Relaxed structures: Pm-3m LaZn(100) on P63/mmc Ti3Al(10-10)

8 cells of LaZn(100) on 4 of Ti3Al(10-10), with [001] along [1-213]; the film is strained by −0.3% and −4.6% in the plane and +3.4% along its normal. The learned potential PET-MAD placed the film on the substrate, for up to three pairs of terminations. DFT then relaxed up to 6 Å on each side of the interface, with the rest of the substrate held and the rest of the film rigid, and the same atoms of each slab alone.

The interface (24 Al, 32 La, 72 Ti and 32 Zn atoms), relaxed in r2SCAN+rVV10:
160
Lattice="4.6238 5.7405 0 -9.2475 11.4809 0 0 0 40.96" pbc="T T F"
Ti -1.16 4.375 6.556
Ti 3.464 4.375 6.556
Ti -1.16 7.109 6.559
Ti 3.464 7.109 6.559
Ti -5.783 10.115 6.556
Ti -1.16 10.115 6.556
Ti -5.784 12.85 6.559
Ti -1.16 12.85 6.559
Al 1.153 2.872 7.217
Al -3.471 8.613 7.217
Al 1.153 8.613 7.217
Al -3.471 14.353 7.217
Ti -3.469 5.742 7.342
Ti 1.155 5.742 7.342
Ti -8.093 11.482 7.342
Ti -3.469 11.482 7.342
Ti -1.157 2.871 8.858
Ti -5.781 8.611 8.858
Ti -1.157 8.611 8.858
Ti -5.781 14.352 8.858
Al -1.159 5.742 8.951
Al 3.465 5.742 8.951
Al -5.783 11.483 8.951
Al -1.159 11.483 8.951
Ti -3.47 4.33 9.715
Ti 1.153 4.33 9.715
Ti -3.469 7.154 9.715
Ti 1.155 7.154 9.715
Ti -8.094 10.07 9.715
Ti -3.47 10.07 9.715
Ti -8.093 12.894 9.715
Ti -3.469 12.894 9.715
Ti -1.156 4.335 11.413
Ti 3.468 4.335 11.413
Ti -1.156 7.146 11.413
Ti 3.468 7.146 11.413
Ti -5.78 10.076 11.413
Ti -1.156 10.076 11.413
Ti -5.78 12.886 11.413
Ti -1.156 12.886 11.413
Al -3.468 5.74 12.224
Al 1.156 5.74 12.224
Al -8.092 11.481 12.224
Al -3.468 11.481 12.224
Ti 1.156 2.87 12.259
Ti -3.468 8.611 12.259
Ti 1.156 8.611 12.259
Ti -3.468 14.351 12.259
Ti -1.156 5.74 13.847
Ti 3.468 5.74 13.847
Ti -5.78 11.481 13.847
Ti -1.156 11.481 13.847
Al -1.156 2.87 13.882
Al -5.78 8.611 13.882
Al -1.156 8.611 13.882
Al -5.78 14.351 13.882
Ti 1.156 1.465 14.693
Ti 1.156 4.276 14.693
Ti -3.468 7.205 14.693
Ti 1.156 7.205 14.693
Ti -3.468 10.016 14.693
Ti 1.156 10.016 14.693
Ti -3.468 12.946 14.693
Ti -3.468 15.756 14.693
Ti -1.149 1.494 16.383
Ti -1.16 4.287 16.374
Ti 3.454 4.292 16.373
Ti -5.771 7.221 16.386
Ti -1.155 7.232 16.378
Ti -5.788 10.036 16.377
Ti -1.166 10.023 16.378
Ti -5.776 12.955 16.378
Al 1.153 2.874 17.175
Ti -3.475 5.724 17.228
Ti 1.157 5.777 17.23
Al -3.474 8.641 17.177
Al 1.157 8.624 17.235
Al -3.469 14.369 17.177
Ti -8.08 11.489 17.258
Ti -3.481 11.496 17.264
Ti -5.774 14.349 18.74
Ti -1.152 2.94 18.804
Al -1.153 5.777 18.809
Al 3.465 5.78 18.811
Ti -1.154 8.606 18.8
Ti -5.8 8.652 18.771
Al -1.162 11.477 18.837
Al -5.788 11.504 18.956
Ti 1.284 4.29 19.519
Ti -3.591 7.218 19.49
Ti 1.076 1.491 19.625
Ti -3.412 10.024 19.647
Ti -3.438 12.993 19.593
Ti -3.531 15.755 19.616
Ti -3.402 4.38 19.708
Ti 1.118 7.157 19.718
Zn -0.569 4.764 21.192
Zn -1.729 6.969 21.169
Zn -5.734 9.796 21.181
Zn -5.869 13.348 21.168
Zn -1.753 2.486 21.346
Zn -0.622 9.268 21.319
Zn -7.626 11.471 21.775
Zn -3.983 11.643 21.766
La 3.263 5.118 21.993
La -1.004 12.329 21.988
La 0.792 2.623 23.061
La -3.145 9.063 23.081
La -3.499 14.441 23.118
La -2.817 4.726 23.298
La 0.481 7.058 23.294
La -5.805 11.632 24.103
Zn -8.939 11.328 24.786
Zn -2.652 11.855 24.802
Zn -5.598 8.535 24.886
Zn -0.734 9.749 24.95
Zn -6.027 14.723 24.863
Zn -1.607 2.008 24.952
Zn 0.139 4.671 25.242
Zn -2.439 7.062 25.271
La 0.568 2.281 27.116
La -2.322 4.434 27.116
La 2.88 5.152 27.116
La -5.212 6.587 27.116
La -0.01 7.304 27.116
La -2.9 9.457 27.116
La -5.79 11.61 27.116
La -3.478 14.48 27.116
Zn 0.279 4.793 29.049
Zn -2.611 6.945 29.049
Zn 2.591 7.663 29.049
Zn -5.501 9.098 29.049
Zn -0.299 9.816 29.049
Zn -8.391 11.251 29.049
Zn -3.189 11.968 29.049
Zn -6.079 14.121 29.049
La 0.566 2.277 30.91
La -2.324 4.43 30.91
La 2.878 5.147 30.91
La -5.214 6.582 30.91
La -0.012 7.3 30.91
La -2.902 9.452 30.91
La -5.792 11.605 30.91
La -3.48 14.475 30.91
Zn 0.28 4.786 32.903
Zn -2.61 6.939 32.903
Zn 2.592 7.657 32.903
Zn -5.5 9.092 32.903
Zn -0.298 9.809 32.903
Zn -8.39 11.244 32.903
Zn -3.188 11.962 32.903
Zn -6.078 14.115 32.903
La 0.566 2.269 34.656
La -2.324 4.422 34.656
La 2.878 5.139 34.656
La -5.214 6.574 34.656
La -0.012 7.292 34.656
La -2.902 9.445 34.656
La -5.792 11.597 34.656
La -3.48 14.468 34.656

The strained slab of Pm-3m LaZn(100) alone (32 La and 32 Zn atoms), relaxed in r2SCAN+rVV10:
64
Lattice="4.6238 5.7405 0 -9.2475 11.4809 0 0 0 26.88" pbc="T T F"
Zn -2.55 6.332 6.798
Zn -5.617 9.83 6.809
Zn 0.396 9.932 6.796
Zn -3.94 11.968 6.805
Zn -0.418 4.74 6.865
Zn 2.521 8.344 6.858
Zn -7.752 11.42 6.862
Zn -6.066 13.558 6.852
La 2.85 5.212 7.793
La -5.486 6.834 8.015
La -2.681 9.329 8.01
La 0.541 2.341 8.621
La -0.081 7.394 8.653
La -3.471 14.512 8.653
La -2.398 4.518 9.115
La -5.784 11.653 9.119
Zn 0.748 4.937 10.309
Zn -2.968 7.258 10.316
Zn 2.592 7.252 10.285
Zn -5.206 8.915 10.312
Zn -0.671 10.105 10.309
Zn -8.928 11.229 10.311
Zn -2.886 11.799 10.304
Zn -6.144 14.659 10.289
La 0.532 2.347 12.436
La -2.358 4.499 12.436
La 2.844 5.217 12.436
La -5.248 6.652 12.436
La -0.046 7.37 12.436
La -2.936 9.522 12.436
La -5.826 11.675 12.436
La -3.514 14.545 12.436
Zn 0.243 4.858 14.368
Zn -2.647 7.011 14.368
Zn 2.555 7.728 14.368
Zn -5.537 9.164 14.368
Zn -0.335 9.881 14.368
Zn -8.427 11.316 14.368
Zn -3.225 12.034 14.368
Zn -6.115 14.186 14.368
La 0.53 2.342 16.229
La -2.36 4.495 16.229
La 2.842 5.213 16.229
La -5.25 6.648 16.229
La -0.048 7.365 16.229
La -2.938 9.518 16.229
La -5.828 11.671 16.229
La -3.516 14.541 16.229
Zn 0.244 4.852 18.223
Zn -2.646 7.004 18.223
Zn 2.556 7.722 18.223
Zn -5.536 9.157 18.223
Zn -0.334 9.875 18.223
Zn -8.425 11.31 18.223
Zn -3.224 12.027 18.223
Zn -6.114 14.18 18.223
La 0.53 2.335 19.975
La -2.36 4.487 19.975
La 2.842 5.205 19.975
La -5.25 6.64 19.975
La -0.048 7.357 19.975
La -2.938 9.51 19.975
La -5.828 11.663 19.975
La -3.516 14.533 19.975

The interface (24 Al, 32 La, 72 Ti and 32 Zn atoms), relaxed in r2SCAN+rVV10:
160
Lattice="4.6238 5.7405 0 -9.2475 11.4809 0 0 0 40.96" pbc="T T F"
Ti -1.157 5.745 6.619
Ti 3.467 5.745 6.619
Ti -5.781 11.486 6.619
Ti -1.157 11.486 6.619
Al -1.158 2.874 6.658
Al -5.782 8.614 6.658
Al -1.158 8.614 6.658
Al -5.782 14.355 6.658
Ti 1.154 1.465 7.472
Ti 1.161 4.28 7.472
Ti -3.47 7.205 7.472
Ti 1.154 7.205 7.472
Ti -3.463 10.021 7.472
Ti 1.161 10.021 7.472
Ti -3.47 12.946 7.472
Ti -3.463 15.761 7.472
Ti -1.159 1.438 9.108
Ti -1.155 4.302 9.11
Ti -5.782 7.179 9.108
Ti -1.158 7.178 9.108
Ti -5.779 10.043 9.11
Ti -1.155 10.043 9.11
Ti -5.782 12.919 9.108
Ti -5.779 15.783 9.11
Al 1.152 2.872 9.941
Al -3.472 8.612 9.941
Al 1.152 8.612 9.941
Al -3.472 14.353 9.941
Ti -3.468 5.743 9.967
Ti 1.156 5.743 9.967
Ti -8.091 11.484 9.967
Ti -3.468 11.484 9.967
Ti -1.156 2.87 11.552
Al -1.156 5.74 11.586
Al 3.468 5.74 11.586
Ti -5.78 8.611 11.552
Ti -1.156 8.611 11.552
Al -5.78 11.481 11.586
Al -1.156 11.481 11.586
Ti -5.78 14.351 11.552
Ti -3.468 4.335 12.398
Ti 1.156 4.335 12.398
Ti -3.468 7.146 12.398
Ti 1.156 7.146 12.398
Ti -8.092 10.076 12.398
Ti -3.468 10.076 12.398
Ti -8.092 12.886 12.398
Ti -3.468 12.886 12.398
Ti -1.156 4.335 14.089
Ti 3.468 4.335 14.089
Ti -1.156 7.146 14.089
Ti 3.468 7.146 14.089
Ti -5.78 10.076 14.089
Ti -1.156 10.076 14.089
Ti -5.78 12.886 14.089
Ti -1.156 12.886 14.089
Ti 1.156 2.87 14.935
Al -3.468 5.74 14.9
Al 1.156 5.74 14.9
Ti -3.468 8.611 14.935
Ti 1.156 8.611 14.935
Al -8.092 11.481 14.9
Al -3.468 11.481 14.9
Ti -3.468 14.351 14.935
Ti -1.152 5.732 16.526
Ti -5.792 11.494 16.519
Ti -1.155 11.488 16.52
Al -1.172 2.872 16.551
Ti 3.463 5.735 16.55
Al -5.772 8.63 16.556
Al -1.155 8.613 16.571
Al -5.785 14.351 16.567
Ti 1.145 1.484 17.349
Ti -3.463 7.193 17.34
Ti -3.461 10.043 17.333
Ti -3.467 12.955 17.35
Ti 1.141 4.272 17.388
Ti 1.136 7.206 17.385
Ti 1.161 10.029 17.365
Ti -3.471 15.737 17.412
Ti -5.785 7.239 18.992
Ti 3.43 7.208 18.975
Ti -1.1 10.054 19.026
Ti -5.786 12.814 18.975
Ti -1.234 4.297 19.051
Ti -1.166 7.174 19.093
Ti -5.737 10.006 19.127
Ti -5.825 15.664 19.107
Al -3.327 8.684 19.709
Al 1.065 2.802 19.802
Ti -8.209 11.5 19.767
Ti -3.391 11.468 19.815
Al -3.461 14.325 19.834
Ti 1.045 5.676 19.906
Ti -3.568 5.899 19.934
Al 1.151 8.501 19.859
Zn 3.503 5.897 21.257
Zn -4.963 8.228 21.444
Zn -1.227 11.518 21.372
Zn -5.39 13.799 21.37
Zn -1.472 5.89 21.503
Zn -6.887 10.2 21.571
Zn 1.969 4.019 21.822
Zn 0.922 9.899 21.863
La -0.986 3.12 22.293
La -1.705 8.712 22.513
La -4.296 10.984 22.73
La 1.136 6.713 23.073
La -7.739 12.809 23.082
La -2.615 13.56 23.221
La -4.905 15.807 23.639
La -4.039 6.184 23.812
Zn -1.22 5.58 24.627
Zn 1.19 4.037 24.803
Zn 1.399 9.198 24.805
Zn -6.61 10.522 24.826
Zn -4.395 8.885 24.879
Zn -1.039 1.355 25.036
Zn -2.202 11.016 25.035
Zn -5.152 13.017 25.007
La -1.155 3.674 27.007
La -4.045 5.827 27.007
La 1.157 6.544 27.007
La -1.733 8.697 27.007
La -4.623 10.85 27.007
La -7.513 13.002 27.007
La -2.311 13.72 27.007
La -5.201 15.872 27.007
Zn -0.866 1.162 28.939
Zn 1.446 4.033 28.939
Zn -1.444 6.185 28.939
Zn -4.334 8.338 28.939
Zn 0.868 9.056 28.939
Zn -7.224 10.491 28.939
Zn -2.022 11.208 28.939
Zn -4.912 13.361 28.939
La -1.157 3.67 30.8
La -4.047 5.822 30.8
La 1.155 6.54 30.8
La -1.735 8.693 30.8
La -4.625 10.845 30.8
La -7.514 12.998 30.8
La -2.313 13.715 30.8
La -5.202 15.868 30.8
Zn -0.865 1.156 32.794
Zn 1.447 4.026 32.794
Zn -1.443 6.179 32.794
Zn -4.332 8.332 32.794
Zn 0.869 9.049 32.794
Zn -7.222 10.484 32.794
Zn -2.021 11.202 32.794
Zn -4.911 13.355 32.794
La -1.157 3.662 34.546
La -4.047 5.814 34.546
La 1.155 6.532 34.546
La -1.735 8.685 34.546
La -4.625 10.837 34.546
La -7.515 12.99 34.546
La -2.313 13.707 34.546
La -5.203 15.86 34.546

The interface (24 Al, 32 La, 72 Ti and 32 Zn atoms), relaxed in r2SCAN+rVV10:
160
Lattice="4.6238 5.7405 0 -9.2475 11.4809 0 0 0 43.2" pbc="T T F"
Al -1.158 2.874 7.224
Ti -1.157 5.745 7.185
Ti 3.467 5.745 7.185
Al -5.782 8.614 7.224
Al -1.158 8.614 7.224
Ti -5.781 11.486 7.185
Ti -1.157 11.486 7.185
Al -5.782 14.355 7.224
Ti 1.154 1.465 8.038
Ti 1.161 4.28 8.039
Ti -3.47 7.205 8.038
Ti 1.154 7.205 8.038
Ti -3.463 10.021 8.039
Ti 1.161 10.021 8.039
Ti -3.47 12.946 8.038
Ti -3.463 15.761 8.039
Ti -1.159 1.438 9.674
Ti -1.155 4.302 9.676
Ti -5.782 7.179 9.674
Ti -1.158 7.178 9.674
Ti -5.779 10.043 9.676
Ti -1.155 10.043 9.676
Ti -5.782 12.919 9.674
Ti -5.779 15.783 9.676
Al 1.152 2.872 10.507
Ti -3.468 5.743 10.533
Ti 1.156 5.743 10.533
Al -3.472 8.612 10.507
Al 1.152 8.612 10.507
Ti -8.091 11.484 10.533
Ti -3.468 11.484 10.533
Al -3.472 14.353 10.507
Ti -1.156 2.87 12.118
Ti -5.78 8.611 12.118
Ti -1.156 8.611 12.118
Ti -5.78 14.351 12.118
Al -1.156 5.74 12.152
Al 3.468 5.74 12.152
Al -5.78 11.481 12.152
Al -1.156 11.481 12.152
Ti -3.468 4.335 12.964
Ti 1.156 4.335 12.964
Ti -3.468 7.146 12.964
Ti 1.156 7.146 12.964
Ti -8.092 10.076 12.964
Ti -3.468 10.076 12.964
Ti -8.092 12.886 12.964
Ti -3.468 12.886 12.964
Ti -1.156 4.335 14.655
Ti 3.468 4.335 14.655
Ti -1.156 7.146 14.655
Ti 3.468 7.146 14.655
Ti -5.78 10.076 14.655
Ti -1.156 10.076 14.655
Ti -5.78 12.886 14.655
Ti -1.156 12.886 14.655
Ti 1.156 2.87 15.501
Al -3.468 5.74 15.466
Al 1.156 5.74 15.466
Ti -3.468 8.611 15.501
Ti 1.156 8.611 15.501
Al -8.092 11.481 15.466
Al -3.468 11.481 15.466
Ti -3.468 14.351 15.501
Al -1.16 2.855 17.137
Ti -1.155 5.716 17.081
Ti 3.463 5.74 17.087
Al -5.775 8.6 17.139
Al -1.157 8.588 17.136
Ti -5.791 11.478 17.098
Ti -1.158 11.457 17.09
Al -5.782 14.347 17.128
Ti 1.153 1.467 17.925
Ti 1.159 4.276 17.89
Ti -3.481 10.002 17.913
Ti 1.171 10.021 17.862
Ti -3.483 15.74 17.913
Ti -3.455 7.185 17.991
Ti 1.141 7.184 17.953
Ti -3.454 12.952 17.954
Ti -1.16 4.389 19.529
Ti -5.781 10.071 19.541
Ti -1.112 10.104 19.475
Ti 3.438 4.342 19.57
Ti -5.762 13.014 19.624
Ti -1.165 1.472 19.668
Ti -5.747 7.289 19.739
Ti -1.14 7.224 19.81
Al 1.173 8.708 20.328
Ti -7.922 11.511 20.345
Ti -3.351 11.533 20.348
Al 1.092 2.889 20.387
Al -3.431 8.717 20.443
Al -3.515 14.42 20.447
Ti 1.3 5.732 20.478
Ti -3.432 5.814 20.478
La -1.068 10.093 22.519
La -0.641 5.031 22.582
La 0.085 0.37 22.737
La -5.988 9.142 22.674
La -4.317 12.146 22.811
La -6.27 14.627 22.776
La 2.032 7.832 23.143
La -3.17 7.298 23.35
Zn 0.25 2.752 24.706
Zn 1.835 5.233 24.723
Zn -6.724 11.874 24.749
Zn -1.517 12.398 24.749
Zn -3.859 14.879 24.681
Zn -3.282 4.589 24.77
Zn -3.33 9.975 24.82
Zn -0.531 7.697 24.887
La 0.038 0.055 26.567
La -0.578 5.115 26.596
La -3.475 7.293 26.581
La 2.11 7.853 26.628
La -6.064 9.38 26.602
La -3.964 12.348 26.647
La -6.681 14.383 26.674
La -0.961 10.072 26.785
Zn -0.134 2.564 28.605
Zn -3.024 4.717 28.605
Zn 2.178 5.434 28.605
Zn -0.712 7.587 28.605
Zn -3.602 9.74 28.605
Zn -6.492 11.892 28.605
Zn -1.29 12.61 28.605
Zn -4.18 14.762 28.605
La -0.423 5.075 30.538
La -3.313 7.228 30.538
La 1.889 7.946 30.538
La -6.203 9.381 30.538
La -1.001 10.098 30.538
La -9.093 11.533 30.538
La -3.891 12.251 30.538
La -6.781 14.404 30.538
Zn -0.126 2.564 32.464
Zn -3.015 4.717 32.464
Zn 2.186 5.435 32.464
Zn -0.704 7.587 32.464
Zn -3.593 9.74 32.464
Zn -6.483 11.893 32.464
Zn -1.282 12.61 32.464
Zn -4.171 14.763 32.464
La -0.42 5.067 34.38
La -3.31 7.219 34.38
La 1.892 7.937 34.38
La -6.2 9.372 34.38
La -0.998 10.09 34.38
La -9.09 11.525 34.38
La -3.888 12.242 34.38
La -6.778 14.395 34.38
Zn -0.126 2.556 36.14
Zn -3.016 4.708 36.14
Zn 2.186 5.426 36.14
Zn -0.704 7.579 36.14
Zn -3.594 9.731 36.14
Zn -6.484 11.884 36.14
Zn -1.282 12.601 36.14
Zn -4.172 14.754 36.14

The strained slab of Pm-3m LaZn(100) alone (32 La and 32 Zn atoms), relaxed in r2SCAN+rVV10:
64
Lattice="4.6238 5.7405 0 -9.2475 11.4809 0 0 0 26.88" pbc="T T F"
La -0.476 5.055 6.883
La -3.366 7.208 6.883
La 1.836 7.926 6.883
La -6.256 9.361 6.883
La -1.054 10.078 6.883
La -9.146 11.513 6.883
La -3.944 12.231 6.883
La -6.834 14.384 6.883
Zn -0.187 2.544 8.625
Zn -3.077 4.697 8.625
Zn 2.125 5.415 8.625
Zn -0.765 7.567 8.625
Zn -3.655 9.72 8.625
Zn -6.545 11.872 8.625
Zn -1.343 12.59 8.625
Zn -4.233 14.743 8.625
La -0.476 5.056 10.585
La -3.366 7.209 10.585
La 1.836 7.926 10.585
La -6.256 9.361 10.585
La -1.054 10.079 10.585
La -9.146 11.514 10.585
La -3.944 12.232 10.585
La -6.834 14.384 10.585
Zn -0.187 2.545 12.476
Zn -3.077 4.698 12.476
Zn 2.125 5.415 12.476
Zn -0.765 7.568 12.476
Zn -3.655 9.72 12.476
Zn -6.545 11.873 12.476
Zn -1.343 12.591 12.476
Zn -4.233 14.743 12.476
La -0.476 5.056 14.408
La -3.366 7.209 14.408
La 1.836 7.927 14.408
La -6.256 9.362 14.408
La -1.054 10.079 14.408
La -9.146 11.514 14.408
La -3.944 12.232 14.408
La -6.834 14.385 14.408
Zn -0.179 2.545 16.335
Zn -3.069 4.698 16.335
Zn 2.133 5.415 16.335
Zn -0.757 7.568 16.335
Zn -3.647 9.721 16.335
Zn -6.537 11.874 16.335
Zn -1.335 12.591 16.335
Zn -4.225 14.744 16.335
La -0.473 5.048 18.25
La -3.363 7.2 18.25
La 1.839 7.918 18.25
La -6.253 9.353 18.25
La -1.051 10.071 18.25
La -9.143 11.506 18.25
La -3.941 12.223 18.25
La -6.831 14.376 18.25
Zn -0.179 2.537 20.01
Zn -3.069 4.689 20.01
Zn 2.132 5.407 20.01
Zn -0.757 7.559 20.01
Zn -3.647 9.712 20.01
Zn -6.537 11.865 20.01
Zn -1.335 12.582 20.01
Zn -4.225 14.735 20.01
